Relaxed structures from a DFT study of a vacancy of O at the 180° domain wall on (110) in polar orthorhombic (Pca21) Hf0.5Zr0.5O2

They can include metastable forms and reference structures, such as a clean host or a free molecule. Learned potentials proposed many of the starting structures, and made any amorphous part.

The defect with the wall at one place (Hf36O143Zr36), relaxed in r2SCAN+rVV10:
215
Lattice="10.1258 0 0 5.0629 7.2776 0 0.0004 -2.2373 32.5797" pbc="T T T"
O 2.261 2.007 0.039
O 7.324 2.007 0.039
Zr 7.712 3.933 0.721
Zr 12.775 3.933 0.721
Zr 2.462 0.146 0.833
Zr 7.525 0.146 0.833
O 4.626 2.893 1.025
O 9.689 2.893 1.025
O 6.353 5.622 1.016
O 11.416 5.622 1.016
O 8.894 5.659 1.11
O 13.957 5.659 1.11
O 3.796 0.575 2.452
O 8.859 0.575 2.452
O 7.034 3.269 2.522
O 12.097 3.269 2.522
O 1.254 0.603 2.633
O 6.317 0.603 2.633
Hf 5.078 6.089 2.745
Hf 10.141 6.089 2.745
Hf 5.105 2.31 2.898
Hf 10.168 2.31 2.898
O 4.471 4.249 3.398
O 9.534 4.249 3.398
O 6.963 5.747 3.756
O 12.025 5.747 3.757
Zr 2.562 0.452 4.327
Zr 7.625 0.452 4.328
Zr 7.639 3.967 4.451
Zr 12.701 3.967 4.451
O 3.842 2.119 4.624
O 8.905 2.119 4.624
O 6.359 2.246 4.716
O 11.422 2.247 4.716
O 9.475 6.649 4.656
O 14.537 6.649 4.656
O 1.871 -0.149 6.141
O 6.934 -0.15 6.141
O 3.841 4.306 6.126
O 8.904 4.305 6.126
O 6.357 4.422 6.236
O 11.419 4.422 6.237
Hf 5.092 2.588 6.378
Hf 10.155 2.588 6.378
Hf 5.093 6.099 6.505
Hf 10.156 6.1 6.505
O 4.417 0.769 6.997
O 9.48 0.769 6.997
O 6.933 2.27 7.424
O 11.995 2.27 7.424
Zr 7.624 4.237 7.963
Zr 12.686 4.237 7.965
Zr 2.562 0.479 8.085
Zr 7.625 0.48 8.086
O 8.9 5.916 8.226
O 13.963 5.915 8.227
O 4.405 3.148 8.306
O 9.468 3.148 8.306
O 6.35 6.04 8.341
O 11.413 6.041 8.342
O 3.832 0.807 9.76
O 8.895 0.806 9.76
O 6.923 3.648 9.78
O 11.988 3.65 9.781
O 1.287 0.935 9.87
O 6.351 0.935 9.871
Hf 5.091 6.376 10.009
Hf 10.154 6.377 10.009
Hf 5.088 2.609 10.142
Hf 10.152 2.61 10.142
O 4.409 4.565 10.627
O 9.472 4.566 10.624
O 6.934 6.067 11.052
O 11.992 6.066 11.057
Zr 2.556 0.748 11.599
Zr 7.62 0.747 11.601
Zr 7.619 4.266 11.713
Zr 12.683 4.268 11.722
O 4.406 -0.329 11.947
O 9.467 -0.333 11.943
O 3.834 2.427 11.862
O 8.898 2.427 11.859
O 6.349 2.54 11.975
O 11.415 2.544 11.974
O 6.924 0.147 13.435
O 1.858 0.152 13.432
O 8.898 4.598 13.38
O 13.959 4.596 13.39
O 6.349 4.732 13.462
O 11.414 4.734 13.48
Hf 5.099 2.89 13.643
Hf 10.166 2.89 13.647
Hf 5.086 -0.881 13.775
Hf 10.144 -0.881 13.777
O 4.434 1.094 14.298
O 9.496 1.089 14.286
O 6.976 2.584 14.646
O 12.052 2.589 14.653
Zr 7.618 4.532 15.192
Zr 12.691 4.543 15.221
O 3.786 -1.033 15.448
Zr 2.525 0.763 15.35
Zr 7.592 0.766 15.354
O 8.853 -1.025 15.459
O 1.238 -1.021 15.645
O 9.555 3.525 15.565
O 4.518 3.56 15.586
O 6.301 -1.01 15.666
O 6.328 1.181 16.993
O 11.381 1.182 16.979
O 7.103 3.891 17.046
O 3.819 1.241 17.085
O 8.879 1.22 17.083
O 12.175 3.892 17.064
Hf 4.949 -0.57 17.25
Hf 10.051 -0.582 17.264
Hf 5.171 2.942 17.39
Hf 10.211 2.909 17.389
O 9.837 4.831 17.998
O 2.899 -0.843 18.125
O 8.113 -0.891 18.161
Zr 2.515 1.079 18.818
Zr 7.585 1.058 18.815
Zr 12.803 4.549 18.94
Zr 7.732 4.576 18.935
O 5.659 -0.025 19.119
O 10.689 -0.013 19.126
O 3.875 2.798 19.09
O 8.917 2.76 19.116
O 6.386 2.794 19.214
O 11.439 2.772 19.22
O 3.218 0.417 20.61
O 8.264 0.403 20.623
O 6.427 4.982 20.584
O 11.481 4.973 20.583
O 8.961 5.016 20.736
O 14.03 5.01 20.744
Hf 5.147 3.228 20.853
Hf 10.197 3.218 20.853
Hf 5.127 -0.563 21.003
Hf 10.179 -0.565 21.008
O 5.761 1.378 21.492
O 10.82 1.374 21.497
O 3.265 2.875 21.856
O 8.325 2.878 21.866
Zr 7.664 4.86 22.437
Zr 12.721 4.855 22.435
Zr 2.588 1.096 22.553
Zr 7.65 1.095 22.555
O 1.321 -0.749 22.732
O 6.383 -0.75 22.731
O 3.867 -0.621 22.817
O 8.929 -0.625 22.823
O 5.816 3.771 22.765
O 10.876 3.766 22.766
O 6.389 1.432 24.237
O 11.454 1.432 24.236
O 8.359 4.256 24.249
O 13.42 4.253 24.246
O 8.935 1.549 24.34
O 3.872 1.55 24.337
Hf 5.133 -0.283 24.485
Hf 10.197 -0.283 24.485
Hf 5.137 3.224 24.614
Hf 10.2 3.223 24.616
O 5.808 5.175 25.103
O 10.872 5.175 25.102
O 3.288 -0.597 25.524
O 8.351 -0.598 25.526
Zr 2.608 1.362 26.071
Zr 7.67 1.362 26.072
Zr 7.67 4.88 26.188
Zr 12.733 4.88 26.187
O 6.393 3.042 26.336
O 11.456 3.042 26.337
O 5.818 0.285 26.417
O 10.882 0.285 26.418
O 3.878 3.154 26.442
O 8.941 3.154 26.444
O 3.306 0.763 27.905
O 8.368 0.762 27.906
O 6.399 5.215 27.857
O 11.462 5.215 27.857
O 8.946 5.346 27.939
O 14.009 5.346 27.939
Hf 5.131 3.504 28.116
Hf 10.194 3.504 28.116
Hf 5.148 -0.267 28.251
Hf 10.211 -0.267 28.251
O 5.796 1.702 28.766
O 10.858 1.702 28.766
O 8.309 3.201 29.119
O 13.372 3.2 29.118
Zr 7.675 5.15 29.674
Zr 12.738 5.15 29.674
Zr 2.641 1.379 29.824
Zr 7.704 1.379 29.824
O 1.384 -0.416 29.933
O 6.447 -0.416 29.933
O 5.72 4.152 30.038
O 10.783 4.152 30.038
O 3.935 -0.395 30.127
O 8.998 -0.395 30.128
O 3.904 1.806 31.457
O 8.967 1.806 31.457
O 8.155 4.512 31.532
O 13.218 4.512 31.532
O 6.415 1.853 31.556
O 11.478 1.853 31.556
Hf 5.266 0.05 31.731
Hf 10.329 0.05 31.731
Hf 5.065 3.529 31.858
Hf 10.128 3.53 31.858
O 0.371 -1.824 32.482
O 5.434 -1.824 32.482

The defect with the wall at one place (Hf36O143Zr36), relaxed in r2SCAN+rVV10:
215
Lattice="10.1258 0 0 5.0629 7.2776 0 0.0004 -2.2373 32.5797" pbc="T T T"
O 2.263 2.009 0.038
O 7.325 2.009 0.038
Zr 7.713 3.935 0.721
Zr 12.776 3.935 0.721
Zr 2.464 0.147 0.833
Zr 7.527 0.147 0.832
O 4.628 2.895 1.024
O 9.691 2.895 1.024
O 6.354 5.624 1.015
O 11.417 5.624 1.016
O 8.895 5.66 1.11
O 13.959 5.66 1.11
O 3.799 0.576 2.452
O 8.862 0.576 2.452
O 7.037 3.269 2.522
O 12.1 3.269 2.522
O 1.258 0.603 2.633
O 6.32 0.603 2.633
Hf 5.081 6.09 2.745
Hf 10.144 6.09 2.745
Hf 5.109 2.311 2.898
Hf 10.172 2.311 2.898
O 4.475 4.25 3.398
O 9.538 4.25 3.398
O 6.966 5.747 3.757
O 12.028 5.747 3.757
Zr 2.567 0.452 4.328
Zr 7.63 0.452 4.328
Zr 7.644 3.967 4.452
Zr 12.706 3.967 4.453
O 3.847 2.119 4.624
O 8.91 2.119 4.624
O 6.364 2.247 4.716
O 11.427 2.247 4.716
O 9.479 6.648 4.657
O 14.541 6.647 4.656
O 1.876 -0.15 6.142
O 6.94 -0.15 6.142
O 3.847 4.303 6.128
O 8.91 4.303 6.128
O 6.363 4.42 6.238
O 11.426 4.42 6.239
Hf 5.099 2.587 6.379
Hf 10.162 2.587 6.379
Hf 5.099 6.097 6.506
Hf 10.163 6.098 6.505
O 4.423 0.768 6.996
O 9.486 0.767 6.996
O 6.939 2.268 7.426
O 12.002 2.268 7.427
Zr 7.631 4.234 7.966
Zr 12.693 4.234 7.969
Zr 2.57 0.477 8.086
Zr 7.633 0.478 8.087
O 8.908 5.913 8.227
O 13.971 5.912 8.228
O 4.414 3.148 8.308
O 9.476 3.146 8.308
O 6.359 6.038 8.342
O 11.422 6.039 8.343
O 3.844 0.805 9.757
O 8.907 0.803 9.757
O 6.932 3.645 9.784
O 11.997 3.648 9.787
O 1.298 0.931 9.875
O 6.36 0.931 9.875
Hf 5.099 6.371 10.011
Hf 10.162 6.373 10.011
Hf 5.097 2.608 10.143
Hf 10.163 2.609 10.144
O 4.415 4.561 10.631
O 9.476 4.561 10.626
O 6.937 6.058 11.057
O 11.995 6.057 11.062
Zr 2.568 0.745 11.6
Zr 7.632 0.744 11.6
Zr 7.63 4.266 11.721
Zr 12.692 4.269 11.733
O 4.413 -0.34 11.943
O 9.475 -0.345 11.942
O 3.843 2.427 11.863
O 8.907 2.424 11.861
O 6.356 2.546 11.983
O 11.424 2.549 11.983
O 1.865 0.155 13.413
O 6.938 0.153 13.417
O 3.841 4.595 13.408
O 8.906 4.59 13.393
O 6.359 4.72 13.5
O 11.424 4.72 13.517
Hf 5.097 2.886 13.644
Hf 10.169 2.885 13.651
Hf 5.102 -0.885 13.776
Hf 10.158 -0.884 13.779
O 4.418 1.079 14.266
O 9.482 1.069 14.264
O 6.934 2.571 14.687
O 12.013 2.575 14.697
Zr 7.631 4.53 15.229
Zr 2.558 0.769 15.35
Zr 12.699 4.533 15.275
Zr 7.624 0.776 15.352
O 8.915 -1.064 15.524
O 8.907 6.21 15.488
O 1.298 -0.962 15.607
O 6.361 -0.95 15.611
O 4.425 3.478 15.605
O 9.477 3.45 15.577
O 3.827 1.098 17.015
O 8.894 1.108 17.022
O 6.347 1.232 17.101
O 11.397 1.227 17.104
O 6.938 3.908 17.052
O 11.97 3.92 17.082
Hf 5.092 -0.614 17.275
Hf 10.158 -0.61 17.273
Hf 5.104 2.893 17.405
Hf 10.123 2.898 17.422
O 9.48 4.869 17.926
O 1.909 -0.9 18.276
O 6.979 -0.914 18.266
Zr 7.607 1.029 18.837
Zr 2.555 1.051 18.828
O 3.777 2.806 19.038
Zr 7.541 4.547 18.977
Zr 12.617 4.545 18.993
O 8.827 2.745 19.098
O 9.543 -0.023 19.179
O 4.508 0.054 19.195
O 6.285 2.751 19.296
O 11.34 2.75 19.297
O 6.313 4.966 20.636
O 11.367 4.974 20.626
O 2.067 0.398 20.685
O 7.127 0.391 20.694
O 8.856 5.022 20.714
O 13.925 5.021 20.717
Hf 4.949 3.225 20.884
Hf 10.003 3.217 20.89
Hf 5.146 -0.582 21.018
Hf 10.216 -0.591 21.02
O 4.777 1.345 21.631
O 9.839 1.332 21.62
O 7.963 2.934 21.788
O 13.02 2.936 21.761
Zr 7.571 4.861 22.463
Zr 12.628 4.859 22.462
Zr 2.696 1.075 22.566
Zr 7.759 1.069 22.572
O 1.325 -0.689 22.847
O 3.867 -0.726 22.758
O 8.931 -0.733 22.759
O 5.593 3.811 22.762
O 10.659 3.808 22.764
O 6.386 -0.691 22.85
O 6.431 1.498 24.198
O 11.495 1.499 24.196
O 8.256 4.193 24.262
O 13.315 4.189 24.257
O 3.908 1.527 24.367
O 8.972 1.526 24.368
Hf 5.144 -0.264 24.488
Hf 10.21 -0.265 24.487
Hf 5.122 3.23 24.638
Hf 10.185 3.231 24.641
O 5.752 5.172 25.136
O 10.814 5.173 25.138
O 3.256 -0.602 25.493
O 8.319 -0.602 25.492
Zr 2.604 1.373 26.068
Zr 7.667 1.372 26.069
Zr 7.656 4.884 26.188
Zr 12.718 4.885 26.186
O 5.812 0.3 26.401
O 10.875 0.301 26.401
O 6.386 3.041 26.366
O 11.449 3.041 26.367
O 3.869 3.158 26.448
O 8.932 3.156 26.451
O 3.297 0.761 27.898
O 8.36 0.76 27.898
O 6.391 5.229 27.861
O 11.455 5.229 27.861
O 8.94 5.351 27.936
O 14.003 5.351 27.936
Hf 5.128 3.51 28.118
Hf 10.191 3.51 28.119
Hf 5.145 -0.262 28.249
Hf 10.208 -0.262 28.249
O 5.785 1.702 28.77
O 10.847 1.701 28.77
O 8.302 3.204 29.118
O 13.365 3.204 29.118
Zr 7.673 5.155 29.673
Zr 12.736 5.155 29.673
Zr 2.638 1.383 29.823
Zr 7.701 1.383 29.823
O 1.382 -0.413 29.933
O 6.445 -0.413 29.933
O 5.718 4.154 30.038
O 10.781 4.155 30.038
O 3.935 -0.39 30.121
O 8.998 -0.391 30.122
O 3.903 1.807 31.455
O 8.966 1.808 31.455
O 8.156 4.516 31.531
O 13.219 4.516 31.531
O 6.415 1.855 31.556
O 11.478 1.855 31.556
Hf 5.266 0.052 31.73
Hf 10.329 0.052 31.73
Hf 5.065 3.531 31.858
Hf 10.128 3.531 31.858
O 0.371 -1.822 32.481
O 5.434 -1.822 32.482
